Relaxed structures: Ta3Si

Films of Ta3Si were cut with (100) or (110) faces. Each has the bulk's composition, and bare surfaces. The in-plane lattice was held at the bulk's, and all atoms relaxed.

The (100) surface of Ta3Si (I-4), 10.2 Å film, relaxed in r2SCAN:
32
Lattice="5.1156 0 0 0 10.2555 0 0 0 22.8429" pbc="T T F"
Si 3.986 7.297 6.583
Ta 1.38 6.792 6.843
Ta 2.33 0.895 7.378
Ta 0.017 9.494 7.573
Ta 3.773 4.956 7.807
Si 1.189 4.614 8.158
Ta 5.089 2.23 8.337
Ta 2.599 8.392 8.547
Ta 0.047 6.926 9.247
Si 3.696 0.385 9.405
Ta 2.626 2.906 9.492
Ta 1.163 0.152 10
Ta 2.625 5.941 10.302
Ta 5.091 4.159 10.51
Si 1.388 8.066 11.141
Ta 3.932 8.76 11.171
Ta 3.932 1.495 11.672
Si 1.388 2.19 11.702
Ta 5.091 6.097 12.333
Ta 2.625 4.314 12.541
Ta 1.163 10.104 12.843
Ta 2.626 7.35 13.351
Si 3.696 9.87 13.438
Ta 0.047 3.33 13.597
Ta 2.599 1.864 14.296
Ta 5.089 8.025 14.506
Si 1.189 5.642 14.686
Ta 3.773 5.3 15.037
Ta 0.017 0.762 15.27
Ta 2.33 9.361 15.465
Ta 1.38 3.464 16.001
Si 3.986 2.959 16.26

The (100) surface of Ta3Si (I-4), 10.2 Å film, relaxed in PBEsol:
32
Lattice="5.0912 0 0 0 10.2052 0 0 0 22.8429" pbc="T T F"
Si 3.96 7.27 6.605
Ta 1.369 6.773 6.864
Ta 2.33 0.891 7.393
Ta 0.025 9.456 7.589
Ta 3.748 4.929 7.816
Si 1.179 4.593 8.167
Ta 5.061 2.221 8.331
Ta 2.588 8.356 8.569
Ta 0.042 6.888 9.254
Si 3.682 0.386 9.419
Ta 2.612 2.896 9.499
Ta 1.157 0.157 10.007
Ta 2.613 5.901 10.304
Ta 5.066 4.134 10.513
Si 1.387 8.024 11.138
Ta 3.921 8.708 11.171
Ta 3.921 1.498 11.673
Si 1.387 2.182 11.706
Ta 5.066 6.071 12.33
Ta 2.613 4.304 12.54
Ta 1.157 10.048 12.836
Ta 2.612 7.31 13.344
Si 3.682 9.82 13.425
Ta 0.042 3.317 13.589
Ta 2.588 1.85 14.275
Ta 5.061 7.985 14.512
Si 1.179 5.612 14.677
Ta 3.748 5.276 15.027
Ta 0.025 0.749 15.254
Ta 2.33 9.314 15.45
Ta 1.369 3.433 15.979
Si 3.959 2.935 16.239

The (110) surface of Ta3Si (I-4), 14.4 Å film, relaxed in r2SCAN:
32
Lattice="5.1156 -0.0001 0 -2.5577 7.2518 0 0 0 26.0386" pbc="T T F"
Ta 2.484 3.379 6.728
Si -1.207 5.522 6.836
Ta 1.335 5.998 6.87
Ta 1.187 0.859 7.127
Si 3.769 1.28 7.372
Ta 0.061 3.51 8.018
Ta 2.515 4.961 9.246
Ta 0.015 6.521 9.172
Ta 2.49 2.26 9.52
Ta -0.004 0.722 9.604
Ta 0.084 3.751 10.754
Si -1.349 5.959 11.283
Si 3.939 1.742 11.752
Ta 1.245 6.366 11.837
Ta 1.35 1.166 12.118
Ta 2.553 3.841 12.312
Ta -0.005 3.41 13.726
Ta -1.207 6.086 13.92
Ta 3.802 0.885 14.201
Si 1.381 5.51 14.287
Si 1.209 1.293 14.755
Ta 2.642 3.5 15.284
Ta 2.554 6.529 16.434
Ta -0.068 4.991 16.518
Ta -0.043 2.29 16.793
Ta 2.573 0.731 16.866
Ta 2.618 3.742 18.02
Si 1.212 5.971 18.666
Ta -1.371 6.392 18.911
Ta 3.893 1.253 19.169
Si 1.351 1.729 19.203
Ta -0.074 3.872 19.31

The (110) surface of Ta3Si (I-4), 14.4 Å film, relaxed in PBEsol:
32
Lattice="5.0912 -0.0001 0 -2.5455 7.2162 0 0 0 26.0386" pbc="T T F"
Ta 2.465 3.374 6.763
Si -1.198 5.503 6.88
Ta 1.332 5.974 6.905
Ta 1.182 0.865 7.147
Si 3.751 1.28 7.395
Ta 0.059 3.494 8.054
Ta 0.015 6.495 9.193
Ta 2.499 4.934 9.27
Ta 2.477 2.252 9.539
Ta 0.001 0.718 9.613
Ta 0.088 3.735 10.766
Si -1.343 5.926 11.297
Si 3.923 1.728 11.751
Ta 1.232 6.33 11.842
Ta 1.351 1.161 12.116
Ta 2.539 3.817 12.321
Ta -0.007 3.399 13.717
Ta -1.195 6.055 13.922
Ta 3.777 0.886 14.196
Si 1.377 5.487 14.287
Si 1.202 1.29 14.741
Ta 2.633 3.481 15.272
Ta 2.547 6.497 16.425
Ta -0.069 4.963 16.499
Ta 2.561 0.721 16.845
Ta -0.047 2.281 16.768
Ta 2.604 3.722 17.984
Si 1.205 5.936 18.644
Ta -1.364 6.351 18.892
Ta 3.878 1.242 19.133
Si 1.347 1.713 19.158
Ta -0.08 3.842 19.276
